Relaxed structures: YH2Cl

One point defect at a time was put into YH2Cl: Cl vacancy; Y interstitial. The perfect cell has 32 atoms. Its lattice was held, and the atoms relaxed.

A neutral Cl vacancy in YH2Cl (P6/mmm), 32-atom cell, spin-polarized, relaxed in r2SCAN (VASP):
{"group": "P6/mmm", "cell": {"a": 7.669, "c": 10.526}, "sites": [["Cl", "1b", 0, 0, 0.5], ["Cl", "3f", 0, 0.5, 0], ["Cl", "3g", 0, 0.5, 0.5], ["H", "4h", "1/3", "2/3", 0.2562], ["H", "12o", 0.1653, 0.3306, 0.2424], ["Y", "2e", 0, 0, 0.2586], ["Y", "6i", 0, 0.5, 0.2506]]}

A neutral Cl vacancy in YH2Cl (P6/mmm), 32-atom cell, spin-polarized, relaxed in PBEsol (VASP):
{"group": "P6/mmm", "cell": {"a": 7.61, "c": 10.418}, "sites": [["Cl", "1b", 0, 0, 0.5], ["Cl", "3f", 0, 0.5, 0], ["Cl", "3g", 0, 0.5, 0.5], ["H", "4h", "1/3", "2/3", 0.2649], ["H", "12o", 0.1654, 0.3308, 0.2387], ["Y", "2e", 0, 0, 0.2577], ["Y", "6i", 0, 0.5, 0.2507]]}

A neutral Y interstitial in YH2Cl (P6/mmm), 32-atom cell, relaxed in r2SCAN (VASP):
{"group": "P-6m2", "cell": {"a": 7.669, "c": 10.526}, "sites": [["Cl", "1e", "2/3", "1/3", 0], ["Cl", "1f", "2/3", "1/3", 0.5], ["Cl", "3j", 0.1935, 0.387, 0], ["Cl", "3k", 0.1648, 0.3296, 0.5], ["H", "2g", 0, 0, 0.1991], ["H", "2h", "1/3", "2/3", 0.2471], ["H", "6n", 0.3284, 0.1642, 0.2683], ["H", "6n", 0.5006, 0.0013, 0.247], ["Y", "1a", 0, 0, 0], ["Y", "2i", "2/3", "1/3", 0.2539], ["Y", "6n", 0.1701, 0.3402, 0.2547]]}

A neutral Y interstitial in YH2Cl (P6/mmm), 32-atom cell, relaxed in PBEsol (VASP):
{"group": "P-6m2", "cell": {"a": 7.61, "c": 10.418}, "sites": [["Cl", "1e", "2/3", "1/3", 0], ["Cl", "1f", "2/3", "1/3", 0.5], ["Cl", "3j", 0.1938, 0.3877, 0], ["Cl", "3k", 0.1641, 0.3282, 0.5], ["H", "2g", 0, 0, 0.201], ["H", "2h", "1/3", "2/3", 0.2416], ["H", "6n", 0.3292, 0.1646, 0.2669], ["H", "6n", 0.5005, 0.001, 0.2491], ["Y", "1a", 0, 0, 0], ["Y", "2i", "2/3", "1/3", 0.2535], ["Y", "6n", 0.1699, 0.3398, 0.2545]]}
